Relaxed structures: C2/c Y2SiO5(11-1) on Pnma SrCaGe(001)

1 cell of Y2SiO5(11-1) on 2 of SrCaGe(001), with [1-10] along [100]; the film is strained by +3.4% and +1.6% in the plane and −1.8% along its normal. The learned potential PET-MAD placed the film on the substrate, for up to three pairs of terminations. DFT then relaxed up to 6 Å on each side of the interface, with the rest of the substrate held and the rest of the film rigid, and the same atoms of each slab alone.

The interface (20 Ca, 20 Ge, 80 O, 16 Si, 20 Sr and 32 Y atoms), relaxed in r2SCAN+rVV10:
188
Lattice="0 8.089 0 -9.8453 0 0 0 0 57.6" pbc="T T F"
Sr -6.151 3.718 6.814
Sr -1.229 3.718 6.814
Ge -8.616 1.967 7.648
Ge -3.693 1.967 7.648
Ca -8.62 7.097 7.631
Ca -3.697 7.097 7.631
Ca -6.154 1.132 9.115
Ca -1.231 1.132 9.115
Ge -6.159 6.144 9.25
Ge -1.236 6.144 9.25
Sr -8.615 3.943 10.047
Sr -3.693 3.943 10.047
Sr -8.614 7.968 11.318
Sr -3.691 7.968 11.318
Ge -6.153 2.159 12.005
Ge -1.231 2.159 12.005
Ca -6.153 5.239 12.295
Ca -1.231 5.239 12.295
Ca -8.615 2.85 13.648
Ca -3.692 2.85 13.648
Ge -8.615 5.931 13.938
Ge -3.692 5.931 13.938
Sr -6.153 0.174 14.603
Sr -1.231 0.174 14.603
Sr -6.153 4.219 15.898
Sr -1.231 4.219 15.898
Ge -8.615 1.886 16.562
Ge -3.692 1.886 16.562
Ca -8.615 6.894 16.853
Ca -3.692 6.894 16.853
Ca -6.153 1.195 18.206
Ca -1.231 1.195 18.206
Ge -6.153 6.203 18.496
Ge -1.231 6.203 18.496
Sr -8.615 3.87 19.161
Sr -3.692 3.87 19.161
Sr -8.615 7.915 20.456
Sr -3.692 7.915 20.456
Ge -6.153 2.159 21.12
Ge -1.231 2.159 21.12
Ca -6.153 5.239 21.411
Ca -1.231 5.239 21.411
Ca -8.615 2.85 22.764
Ca -3.692 2.85 22.764
Ge -8.615 5.931 23.054
Ge -3.692 5.931 23.054
Sr -1.257 0.194 23.677
Sr -6.152 0.138 23.779
Sr -6.175 4.146 25.012
Sr -1.218 4.004 25.184
Ge -3.569 1.801 25.604
Ge -8.522 1.819 25.717
Ca -8.688 6.861 25.831
Ca -3.681 6.757 25.966
Ca -5.751 1.056 27.378
Ge -6.317 6.259 27.372
Ca -1.463 0.882 27.6
Ge -1.057 5.927 27.936
Sr -8.519 3.775 28.272
Sr -4.046 4.295 28.698
O -9.735 1.352 29.056
Y -8.481 7.564 29.216
O -4.945 1.907 29.401
O -2.795 0.188 29.945
Si -3.632 1.499 30.292
O -5.943 4.597 30.313
O -2.596 2.778 30.38
Y -1.755 6.468 30.741
O -7.699 0.654 30.816
Y -0.523 2.106 30.857
O -8.564 3.434 30.948
Y -6.433 2.394 31.107
O -8.792 6.1 31.257
O -3.629 5.403 31.384
Si -5.28 5.339 31.588
O -0.626 0.097 31.848
O -4.242 1.563 31.817
Si -9.119 4.648 31.911
O -0.918 4.499 31.974
O -5.799 6.722 32.274
O -5.41 4.074 32.663
Y -7.897 7.617 32.709
Y -3.154 3.514 32.794
O -6.687 1.387 33.179
Si -1.07 0.447 33.39
O -1.254 2.083 33.4
O -8.525 4.375 33.418
Y -4.711 0.355 33.579
O -2.466 7.768 33.709
Y -6.593 3.243 34.326
O -9.661 7.998 34.267
O -4.375 2.347 34.505
O -2.55 4.473 34.713
Y -0.363 3.662 34.927
O -7.187 6.955 34.881
O -5.641 4.816 35.544
O -4.563 7.272 35.485
O -8.286 2.604 35.639
Y -2.35 6.512 35.599
Si -5.922 6.398 35.753
O -0.314 5.559 36.12
Y -3.925 3.409 36.33
Y -8.906 7.395 36.365
O -1.263 0.172 36.638
O -1.328 2.905 36.86
O -6.03 2.429 37.028
Si -7.669 2.527 37.144
O -6.418 6.745 37.281
O -3.012 5.322 37.368
Si -1.763 1.45 37.505
O -3.402 1.551 37.62
O -8.102 1.073 37.791
O -8.171 3.808 38.008
Y -5.506 0.569 38.319
Y -0.524 4.672 38.282
O -9.117 6.509 38.524
Si -3.508 5.669 38.896
O -1.145 1.371 39.01
Y -7.081 5.552 39.05
O -3.788 7.251 39.102
O -4.867 4.797 39.166
Y -9.067 0.312 39.722
O -2.244 5.114 39.77
O -6.883 7.591 39.937
O -5.01 1.568 40.205
Y -2.823 0.758 40.419
O -9.647 4.051 40.373
O -8.102 1.912 41.036
O -7.023 4.368 40.977
Y -4.811 3.608 41.091
O -0.901 7.789 41.131
Si -8.382 3.494 41.245
O -2.774 2.655 41.612
Y -6.385 0.504 41.822
Y -1.521 4.49 41.857
O -3.724 5.356 42.13
O -3.788 0.001 42.352
O -8.491 7.613 42.52
Si -0.284 7.712 42.636
O -8.879 3.84 42.773
O -5.472 2.417 42.861
Si -4.224 6.635 42.997
O -5.862 6.736 43.112
O -0.717 6.258 43.283
O -0.786 0.904 43.5
Y -2.985 1.768 43.774
Y -7.966 5.753 43.811
O -1.732 3.604 44.017
Si -5.968 2.765 44.388
Y -9.541 2.648 44.542
O -3.605 6.556 44.503
O -6.248 4.347 44.594
O -7.327 1.892 44.658
Y -1.682 5.497 45.215
O -4.704 2.21 45.262
O -9.343 4.687 45.429
O -7.435 6.739 45.67
O -2.275 1.08 45.793
Y -5.303 5.89 45.929
O -9.503 1.431 46.47
O -0.707 7.05 46.548
Y -7.275 0.658 46.585
Si -1.01 0.536 46.662
O -3.329 5.085 46.73
O -5.221 7.774 47.133
Y -3.987 1.502 47.298
Y -8.878 5.601 47.446
O -6.14 2.333 47.73
O -6.237 5.078 47.896
O -1.101 4.521 48.022
O -1.584 0.933 48.156
Si -2.714 4.78 48.204
O -7.841 7.499 48.282
O -3.276 3.287 48.643
Si -6.619 3.621 48.644
O -8.276 3.69 48.657
Y -0.404 2.64 49.227
Y -5.519 6.898 49.205
O -3.141 5.963 49.267
O -4.11 0.543 49.59
O -9.735 6.55 49.743
Si -8.469 7.605 49.824
Y -1.776 7.839 49.93
O -9.234 0.929 50.036
O -5.851 3.585 50.069
Y -3.994 2.444 50.484
O -7.118 7.278 50.65
O -1.909 1.876 50.752

The strained slab of C2/c Y2SiO5(11-1) alone (80 O, 16 Si and 32 Y atoms), relaxed in r2SCAN+rVV10:
128
Lattice="0 8.089 0 -9.8453 0 0 0 0 34.56" pbc="T T F"
O -0.08 7.263 6.615
O -4.724 1.865 6.701
Y -7.838 6.693 6.867
O -2.61 0.114 7.306
O -6.002 5.545 7.292
Y -0.232 1.298 7.413
Si -3.373 1.528 7.525
O -2.106 2.579 7.604
O -7.721 0.501 7.769
O -8.715 3.178 8.072
Y -1.593 6.496 8.133
Y -6.318 2.235 8.152
Si -5.226 5.515 8.715
O -3.571 5.456 8.696
O -8.57 5.853 8.709
O -4.001 1.632 9.065
Si -9.132 4.356 9.142
O -0.41 0.126 9.192
O -0.899 4.614 9.328
O -5.592 4.057 9.463
O -5.707 6.803 9.625
Y -2.98 3.535 9.917
Y -7.856 7.636 10.051
O -6.617 1.361 10.219
O -8.511 4.038 10.611
Si -0.989 0.513 10.687
Y -4.568 0.388 10.77
O -1.299 2.087 10.808
O -2.34 7.704 10.871
Y -6.541 3.241 11.43
O -9.569 8.057 11.556
O -4.406 2.4 11.669
O -2.502 4.45 11.922
Y -0.315 3.639 12.136
O -7.139 6.932 12.09
O -4.515 7.25 12.694
O -8.238 2.582 12.848
O -5.593 4.794 12.753
Y -2.302 6.49 12.808
Si -5.874 6.375 12.962
O -0.266 5.537 13.329
Y -3.877 3.386 13.539
Y -8.858 7.372 13.574
O -1.215 0.149 13.847
O -1.28 2.882 14.069
O -5.982 2.406 14.237
Si -7.621 2.505 14.353
O -6.37 6.722 14.49
O -2.964 5.299 14.577
Si -1.715 1.428 14.714
O -3.354 1.528 14.829
O -8.054 1.051 15
O -8.123 3.785 15.217
Y -5.458 0.546 15.528
Y -0.476 4.65 15.491
O -9.069 6.486 15.733
Si -3.46 5.646 16.105
O -1.097 1.348 16.22
Y -7.033 5.53 16.259
O -3.74 7.228 16.311
O -4.819 4.774 16.375
Y -9.019 0.289 16.931
O -2.196 5.091 16.979
O -6.835 7.568 17.146
O -4.962 1.546 17.415
Y -2.775 0.735 17.628
O -9.599 4.028 17.582
O -8.054 1.889 18.245
O -6.975 4.346 18.186
Y -4.763 3.585 18.3
O -0.853 7.766 18.34
Si -8.334 3.471 18.454
O -2.726 2.632 18.821
Y -6.337 0.482 19.031
Y -1.473 4.468 19.066
O -3.676 5.333 19.339
O -3.74 8.067 19.561
O -8.443 7.591 19.729
Si -0.236 7.69 19.846
O -8.831 3.818 19.982
O -5.424 2.395 20.07
Si -4.176 6.613 20.206
O -5.814 6.713 20.322
O -0.669 6.235 20.492
O -0.738 0.881 20.709
Y -2.937 1.745 20.983
Y -7.918 5.731 21.02
O -1.683 3.582 21.226
Si -5.92 2.742 21.597
O -3.557 6.533 21.712
Y -9.493 2.626 21.751
O -6.2 4.324 21.803
O -7.279 1.87 21.867
Y -1.634 5.474 22.424
O -4.656 2.187 22.471
O -9.295 4.664 22.638
O -7.387 6.716 22.879
O -2.227 1.058 23.002
Y -5.255 5.868 23.138
O -9.455 1.408 23.679
Y -7.227 0.636 23.794
O -0.659 7.027 23.757
Si -0.962 0.514 23.871
O -3.281 5.062 23.939
O -5.173 7.751 24.342
Y -3.939 1.48 24.507
Y -8.83 5.579 24.655
O -6.092 2.31 24.939
O -6.189 5.056 25.105
O -1.053 4.498 25.231
O -1.536 0.911 25.365
Si -2.666 4.758 25.413
O -7.793 7.477 25.491
O -3.228 3.265 25.852
Si -6.571 3.599 25.853
O -8.228 3.668 25.866
Y -0.356 2.618 26.436
Y -5.471 6.876 26.414
O -3.093 5.94 26.476
O -4.062 0.52 26.799
O -9.687 6.528 26.952
Si -8.421 7.583 27.033
Y -1.728 7.817 27.139
O -9.186 0.906 27.245
O -5.803 3.563 27.278
Y -3.947 2.421 27.693
O -7.07 7.255 27.859
O -1.861 1.853 27.961
